Relaxed surfaces of C (Immm)

Miller indices refer to the conventional cell with roughly a = 9.0 Å, b = 9.1 Å, c = 15.1 Å. A slab's termination, or an adsorbate's site, needn't be the most stable one. Unless it was free, the lattice is the bulk crystal's, which may come from another functional.

A (011) slab (C180), relaxed in r2SCAN+rVV10 with the first 70 atoms held:
180
Lattice="9.0028 0 0 4.5014 8.7745 0 0 0 35.8386" pbc="T T F"
C 0.722 1.367 13.426
C 8.281 1.367 13.426
C 7.831 2.712 13.493
C 10.175 2.712 13.493
C 9.003 3.631 13.763
C 9.003 5.814 14.293
C 7.831 6.733 14.563
C 10.175 6.733 14.563
C 8.281 8.078 14.63
C 9.725 8.078 14.63
C 9.003 4.454 15.118
C 6.731 6.364 15.316
C 11.275 6.364 15.316
C 3.084 0.252 15.38
C 5.918 0.252 15.38
C 3.807 1.235 16.144
C 5.196 1.235 16.144
C 7.831 4.268 16.058
C 10.175 4.268 16.058
C 6.731 5.107 16.078
C 11.275 5.107 16.078
C 5.996 7.328 16.071
C 12.01 7.328 16.071
C 6.422 8.639 16.117
C 11.584 8.639 16.117
C 3.708 6.668 17.235
C 5.295 6.668 17.235
C 8.281 3.707 17.282
C 9.725 3.707 17.282
C 3.007 5.332 17.282
C 5.996 5.332 17.282
C 1.921 0.626 17.373
C 7.082 0.626 17.373
C 3.084 1.459 17.369
C 5.918 1.459 17.369
C 7.586 3.934 18.47
C 10.42 3.934 18.47
C 2.581 4.767 18.466
C 6.422 4.767 18.466
C 1.494 0.061 18.557
C 7.508 0.061 18.557
C 3.78 1.686 18.557
C 5.223 1.686 18.557
C 5.295 7.499 18.604
C 12.711 7.499 18.604
C 8.308 4.158 19.695
C 9.697 4.158 19.695
C 6.422 5.529 19.722
C 11.584 5.529 19.722
C 2.23 0.286 19.76
C 6.773 0.286 19.76
C 3.33 1.125 19.78
C 5.673 1.125 19.78
C 5.996 6.84 19.768
C 12.01 6.84 19.768
C 7.586 5.141 20.459
C 10.42 5.141 20.459
C 6.731 7.804 20.523
C 11.275 7.804 20.523
C 4.501 0.939 20.72
C 8.281 6.09 21.208
C 9.725 6.09 21.208
C 7.831 7.434 21.276
C 10.175 7.434 21.276
C 9.003 8.354 21.546
C 4.501 1.762 22.076
C 3.33 2.681 22.345
C 5.673 2.681 22.345
C 3.78 4.026 22.413
C 5.223 4.026 22.413
C 9.003 1.119 6.805
C 1.166 1.972 6.806
C 7.837 1.972 6.806
C 8.28 3.339 6.811
C 9.725 3.339 6.811
C 4.501 8.706 7.532
C 2.286 1.614 7.559
C 6.717 1.614 7.559
C 7.581 4.279 7.568
C 10.425 4.279 7.568
C 2.286 0.379 8.317
C 6.717 0.379 8.317
C 3.021 2.588 8.296
C 5.982 2.588 8.296
C 2.588 3.895 8.322
C 6.415 3.895 8.322
C 8.309 5.258 8.341
C 9.697 5.258 8.341
C 5.667 8.321 8.293
C 12.338 8.321 8.293
C 3.021 0.594 9.52
C 5.982 0.594 9.52
C 3.713 1.935 9.468
C 5.289 1.935 9.468
C 5.222 7.715 9.517
C 12.784 7.715 9.517
C 2.576 4.655 9.58
C 6.426 4.655 9.58
C 7.591 5.483 9.571
C 10.415 5.483 9.571
C 2.584 0.03 10.697
C 6.418 0.03 10.697
C 5.917 7.965 10.699
C 12.088 7.965 10.699
C 3.709 2.768 10.828
C 5.294 2.768 10.828
C 3.004 4.1 10.769
C 5.999 4.1 10.769
C 8.282 5.718 10.759
C 9.723 5.718 10.759
C 2.579 0.8 11.948
C 6.424 0.8 11.948
C 5.196 8.198 11.923
C 12.81 8.198 11.923
C 3.006 2.111 11.991
C 5.997 2.111 11.991
C 2.269 4.331 11.974
C 6.733 4.331 11.974
C 7.832 5.169 11.991
C 10.174 5.169 11.991
C 1.415 0.415 12.683
C 7.588 0.415 12.683
C 2.271 3.079 12.742
C 6.732 3.079 12.742
C 9.003 4.989 12.934
C 4.501 0.405 22.904
C 2.23 2.314 23.096
C 6.773 2.314 23.096
C 3.086 4.978 23.156
C 5.917 4.978 23.156
C 3.331 0.224 23.848
C 5.672 0.224 23.848
C 7.507 3.282 23.848
C 10.498 3.282 23.848
C 2.232 1.062 23.865
C 6.771 1.062 23.865
C 7.08 4.593 23.891
C 10.925 4.593 23.891
C 3.807 5.969 23.916
C 5.196 5.969 23.916
C 8.21 2.625 25.01
C 9.796 2.625 25.01
C 1.498 1.293 25.07
C 7.505 1.293 25.07
C 7.086 5.364 25.142
C 10.92 5.364 25.142
C 5.917 6.202 25.14
C 12.088 6.202 25.14
C 8.282 8.449 25.08
C 9.723 8.449 25.08
C 1.925 0.739 26.258
C 7.078 0.739 26.258
C 7.522 4.799 26.319
C 10.483 4.799 26.319
C 3.781 6.453 26.321
C 5.222 6.453 26.321
C 7.591 8.685 26.268
C 10.415 8.685 26.268
C 8.215 3.458 26.371
C 9.791 3.458 26.371
C 3.807 0.135 27.497
C 5.196 0.135 27.497
C 1.913 1.498 27.517
C 7.089 1.498 27.517
C 1.481 2.805 27.543
C 7.522 2.805 27.543
C 6.787 5.014 27.522
C 11.218 5.014 27.522
C 3.335 5.846 27.545
C 5.667 5.846 27.545
C 3.08 1.114 28.27
C 5.923 1.114 28.27
C 2.216 3.779 28.279
C 6.787 3.779 28.279
C 4.501 5.461 28.307
C 3.779 2.054 29.028
C 5.224 2.054 29.028
C 3.336 3.421 29.032
C 5.667 3.421 29.032
C 4.501 4.275 29.034

A (101) slab (C180), relaxed in r2SCAN+rVV10 with the first 72 atoms held:
180
Lattice="9.1036 0 0 -4.5518 8.7485 0 0 0 35.2156" pbc="T T F"
C -0.801 6.84 13.068
C 0.801 6.84 13.068
C -1.454 8.202 13.067
C 1.454 8.202 13.067
C 3.817 0.614 13.266
C 5.286 0.614 13.266
C -0.735 3.502 14.23
C 0.735 3.502 14.23
C -1.454 4.662 14.429
C 1.454 4.662 14.429
C -0.801 6.024 14.428
C 0.801 6.024 14.428
C -1.163 2.291 14.86
C 1.163 2.291 14.86
C 0 1.539 15.251
C 2.599 4.655 15.282
C 6.504 4.655 15.282
C -1.454 6.664 15.63
C 1.454 6.664 15.63
C 2.296 2.296 15.674
C 6.807 2.296 15.674
C 3.052 3.483 15.861
C 6.052 3.483 15.861
C -2.599 5.915 16.038
C 2.599 5.915 16.038
C 0 0.824 16.442
C -0.735 7.386 16.56
C 0.735 7.386 16.56
C 2.296 1.553 16.912
C 6.807 1.553 16.912
C 3.759 3.434 17.198
C 5.344 3.434 17.198
C 1.163 0.833 17.29
C 7.941 0.833 17.29
C -3.052 5.955 17.345
C 3.052 5.955 17.345
C 3.052 2.277 17.871
C 6.052 2.277 17.871
C -1.163 7.399 17.925
C 1.163 7.399 17.925
C 3.759 4.798 18.017
C 5.344 4.798 18.017
C -2.296 6.679 18.304
C 2.296 6.679 18.304
C 0.735 0.847 18.656
C 8.369 0.847 18.656
C 0 7.408 18.774
C 2.599 2.317 19.178
C 6.504 2.317 19.178
C 3.052 4.749 19.354
C 6.052 4.749 19.354
C -2.296 5.936 19.542
C 2.296 5.936 19.542
C 1.454 1.568 19.586
C 7.65 1.568 19.586
C 2.599 3.577 19.934
C 6.504 3.577 19.934
C 0 6.694 19.964
C -1.163 5.941 20.355
C 1.163 5.941 20.355
C -0.801 2.208 20.788
C 0.801 2.208 20.788
C -1.454 3.57 20.787
C 1.454 3.57 20.787
C -0.735 4.73 20.986
C 0.735 4.73 20.986
C -3.817 7.619 21.949
C 3.817 7.619 21.949
C 1.454 0.03 22.148
C 7.65 0.03 22.148
C 0.801 1.392 22.148
C 8.303 1.392 22.148
C -0.723 8.148 6.498
C 0.723 8.148 6.498
C 3.128 0.581 6.741
C 5.976 0.581 6.741
C 3.854 1.803 6.982
C 5.249 1.803 6.982
C -1.169 6.932 7.112
C 1.169 6.932 7.112
C 0 6.176 7.504
C 1.949 0.58 7.571
C 7.154 0.58 7.571
C -2.295 6.954 7.935
C 2.295 6.954 7.935
C 3.126 2.578 7.958
C 5.977 2.578 7.958
C -3.046 8.155 8.138
C 3.046 8.155 8.138
C 1.948 1.84 8.339
C 7.155 1.84 8.339
C 0 5.48 8.704
C 3.83 3.328 8.9
C 5.274 3.328 8.9
C -2.293 6.217 9.176
C 2.293 6.217 9.176
C -3.758 8.097 9.475
C 3.758 8.097 9.475
C 1.505 1.872 9.642
C 7.599 1.872 9.642
C -1.162 5.492 9.554
C 1.162 5.492 9.554
C -3.047 6.936 10.14
C 3.047 6.936 10.14
C 0.794 0.708 10.305
C 8.31 0.708 10.305
C 3.387 3.334 10.262
C 5.717 3.334 10.262
C 2.259 2.596 10.618
C 6.844 2.596 10.618
C -0.734 5.498 10.92
C 0.734 5.498 10.92
C 4.552 3.338 11.113
C -2.596 6.965 11.448
C 2.596 6.965 11.448
C 1.504 0.647 11.641
C 7.6 0.647 11.641
C 2.257 1.834 11.841
C 6.846 1.834 11.841
C -1.453 6.211 11.856
C 1.453 6.211 11.856
C -2.598 8.219 12.213
C 2.598 8.219 12.213
C 4.552 2.595 12.285
C 3.39 1.832 12.657
C 5.714 1.832 12.657
C 3.39 6.4 22.558
C 5.714 6.4 22.558
C 4.552 5.637 22.931
C 2.598 0.014 23.003
C 6.506 0.014 23.003
C 1.453 2.022 23.359
C 7.651 2.022 23.359
C -2.257 6.399 23.375
C 2.257 6.399 23.375
C -1.504 7.585 23.575
C 1.504 7.585 23.575
C 2.596 1.268 23.768
C 6.507 1.268 23.768
C 4.552 4.894 24.102
C -0.734 2.734 24.296
C 0.734 2.734 24.296
C -2.259 5.637 24.598
C 2.259 5.637 24.598
C -0.794 7.524 24.911
C 0.794 7.524 24.911
C 3.387 4.899 24.953
C 5.717 4.899 24.953
C 3.047 1.296 25.075
C 6.057 1.296 25.075
C -1.505 6.361 25.574
C 1.505 6.361 25.574
C 3.758 0.135 25.74
C 5.346 0.135 25.74
C -1.162 2.74 25.661
C 1.162 2.74 25.661
C 2.293 2.016 26.039
C 6.811 2.016 26.039
C 3.83 4.904 26.316
C 5.274 4.904 26.316
C 0 2.753 26.511
C -1.948 6.392 26.877
C 1.948 6.392 26.877
C 3.046 0.077 27.078
C 6.058 0.077 27.078
C 2.295 1.278 27.28
C 6.808 1.278 27.28
C 3.126 5.655 27.258
C 5.977 5.655 27.258
C -1.949 7.652 27.645
C 1.949 7.652 27.645
C 0 2.056 27.711
C 1.169 1.301 28.104
C 7.935 1.301 28.104
C 3.854 6.429 28.233
C 5.249 6.429 28.233
C -3.128 7.651 28.474
C 3.128 7.651 28.474
C 0.723 0.084 28.718
C 8.381 0.084 28.718

A (110) slab (C180), relaxed in r2SCAN+rVV10 with the first 82 atoms held:
180
Lattice="9.8618 0 0 -1.5506 9.7391 0 0 0 32.7085" pbc="T T F"
C 4.662 1.975 12.305
C 1.217 4.915 12.305
C 9.623 0.945 12.596
C -0.58 9.651 12.596
C 2.324 0.502 12.932
C 0.131 2.374 12.932
C 6.932 6.991 12.911
C 5.814 7.945 12.911
C 3.69 2.526 13.113
C 1.915 4.042 13.113
C 3.424 4.012 13.153
C 4.887 5.727 13.154
C 6.397 5.697 13.194
C 4.621 7.213 13.194
C 2.497 1.794 13.396
C 1.379 2.748 13.396
C 8.18 7.365 13.375
C 5.987 9.237 13.375
C 8.891 0.088 13.711
C -1.311 8.794 13.711
C 7.094 4.824 14.003
C 3.649 7.764 14.003
C 6.547 0.053 14.226
C -0.977 6.474 14.226
C 4.148 4.861 14.281
C 8.366 5.215 14.529
C 3.835 9.082 14.529
C 8.608 0.751 15.042
C 6.416 4.03 15.036
C 2.971 6.969 15.036
C -0.612 8.619 15.042
C 5.055 4.125 15.238
C 3.279 5.64 15.238
C 7.206 0.825 15.253
C -0.318 7.246 15.253
C 8.497 4.684 15.861
C 3.29 9.128 15.861
C 9.438 0.636 16.142
C -0.856 9.421 16.142
C 7.292 3.957 16.164
C 2.761 7.824 16.164
C 6.679 0.858 16.544
C -0.202 6.731 16.544
C 4.533 4.179 16.567
C 3.415 5.133 16.567
C 5.474 0.131 16.848
C -0.731 5.427 16.848
C 8.916 0.69 17.47
C 6.765 3.99 17.456
C 2.877 7.308 17.456
C -0.72 8.914 17.47
C 7.555 0.786 17.673
C 5.363 4.064 17.667
C 3.17 5.936 17.667
C -0.412 7.585 17.673
C 8.586 5.473 18.18
C 4.055 9.339 18.18
C 8.273 9.694 18.428
C 7.424 4.762 18.482
C 3.536 8.081 18.482
C 8.772 6.79 18.706
C 5.327 9.73 18.706
C 5.08 4.728 18.997
C 3.87 5.76 18.997
C 2.73 2.067 19.313
C 1.612 3.021 19.313
C 6.433 5.318 19.333
C 4.24 7.189 19.333
C 7.8 7.342 19.514
C 6.024 8.857 19.514
C 0.685 0.803 19.556
C 2.195 0.774 19.595
C 0.419 2.289 19.595
C 7.533 8.827 19.554
C 3.979 2.441 19.777
C 1.785 4.313 19.777
C 6.606 6.609 19.797
C 5.488 7.564 19.797
C 4.349 3.87 20.112
C 3.138 4.903 20.112
C 9.309 2.84 20.404
C 1.341 9.639 20.404
C 2.779 2.139 6.496
C 1.676 3.081 6.496
C 2.252 0.837 6.818
C 0.472 2.356 6.818
C 0.827 0.969 7.025
C 4.024 2.528 6.982
C 1.864 4.372 6.982
C 4.214 3.867 7.492
C 3.156 4.769 7.492
C 9.355 2.948 7.613
C 1.44 9.702 7.613
C 4.79 1.623 7.811
C 0.85 4.985 7.811
C 0.196 0.229 8.022
C 4.283 0.364 8.117
C -0.314 4.287 8.117
C 8.697 2.173 8.64
C 5.095 3.784 8.636
C 2.936 5.626 8.636
C 0.778 8.931 8.64
C 9.038 0.836 8.844
C 5.441 2.405 8.834
C 1.52 5.752 8.834
C -0.596 9.057 8.844
C 9.013 4.333 9.46
C 2.862 9.582 9.46
C 4.876 4.598 9.749
C 3.774 5.538 9.749
C 8.49 3.024 9.772
C 1.652 8.86 9.772
C 5.549 1.909 10.131
C 1.012 5.78 10.131
C 9.153 0.305 10.18
C -1.138 9.087 10.18
C 5.029 0.604 10.445
C -0.194 5.061 10.445
C 8.623 2.501 11.056
C 5.032 4.095 11.077
C 3.253 5.614 11.077
C 1.114 8.909 11.056
C 8.921 1.118 11.266
C 5.34 2.768 11.269
C 1.894 5.708 11.269
C -0.299 8.986 11.266
C 4.478 0.658 11.777
C -0.054 4.526 11.777
C 4.162 4.877 12.033
C 9.289 3.267 12.079
C 1.766 9.687 12.079
C 4.682 1.549 20.63
C 0.793 4.867 20.63
C 8.259 9.677 20.675
C 4.164 0.289 20.932
C -0.369 4.157 20.932
C 8.631 2.047 21.44
C 5.05 3.697 21.442
C 2.857 5.569 21.442
C 0.664 8.846 21.44
C 8.939 0.72 21.632
C -0.694 8.941 21.632
C 5.348 2.314 21.653
C 1.444 5.645 21.653
C 8.942 4.211 22.263
C 2.753 9.493 22.263
C 4.818 4.51 22.528
C 3.696 5.468 22.528
C 8.422 2.907 22.577
C 1.546 8.774 22.577
C 5.481 1.791 22.936
C 0.907 5.694 22.936
C 9.096 0.217 22.96
C -1.216 9.017 22.96
C 4.958 0.482 23.248
C -0.303 4.972 23.248
C 8.53 2.41 23.874
C 4.933 3.98 23.864
C 3.154 5.497 23.864
C 1.039 8.803 23.874
C 8.876 1.032 24.072
C 5.274 2.642 24.068
C 1.78 5.624 24.068
C -0.377 8.928 24.072
C 4.424 0.529 24.591
C -0.173 4.452 24.591
C 3.914 4.586 24.687
C 9.182 3.192 24.898
C 1.709 9.569 24.898
C 4.616 1.868 25.096
C 1.119 4.853 25.096
C 0.953 0.046 25.216
C -0.104 0.948 25.216
C 2.246 0.444 25.727
C 0.085 2.288 25.727
C 3.282 3.846 25.684
C 3.637 2.46 25.89
C 1.857 3.978 25.89
C 2.433 1.735 26.212
C 1.33 2.676 26.212
